Relaxed crystal structures

WTeSe (R3m), relaxed in r2SCAN+rVV10:
{"group": "R3m", "cell": {"a": 3.419, "c": 20.569}, "sites": [["W", "3a", 0, 0, 0], ["Te", "3a", 0, 0, 0.757], ["Se", "3a", 0, 0, 0.5884]]}

BaTeSe (Cc), relaxed in r2SCAN+rVV10:
{"group": "Cc", "cell": {"a": 10.222, "b": 5.099, "c": 9.589, "beta": 117.87}, "sites": [["Ba", "4a", 0, 0.1226, 0.25], ["Se", "4a", 0.1532, 0.3834, 0.0301], ["Te", "4a", 0.3445, 0.1244, 0.9714]]}

W3Te4Se2 (C2/c), relaxed in r2SCAN+rVV10:
{"group": "C2/c", "cell": {"a": 10.363, "b": 5.987, "c": 14.046, "beta": 90.4}, "sites": [["W", "4e", 0, 0.6898, 0.25], ["W", "8f", 0.3264, 0.6695, 0.2507], ["Te", "8f", 0.002, 0.3425, 0.376], ["Te", "8f", 0.3326, 0.3446, 0.1156], ["Se", "8f", 0.3342, 0.3421, 0.3647]]}

WTeSe (P21/m), relaxed in r2SCAN+rVV10:
{"group": "P2_1/m", "cell": {"a": 6.236, "b": 3.363, "c": 6.84, "beta": 90.59}, "sites": [["W", "2e", 0.1767, 0.25, 0.0147], ["Te", "2e", 0.572, 0.25, 0.2235], ["Se", "2e", 0.9163, 0.25, 0.7277]]}
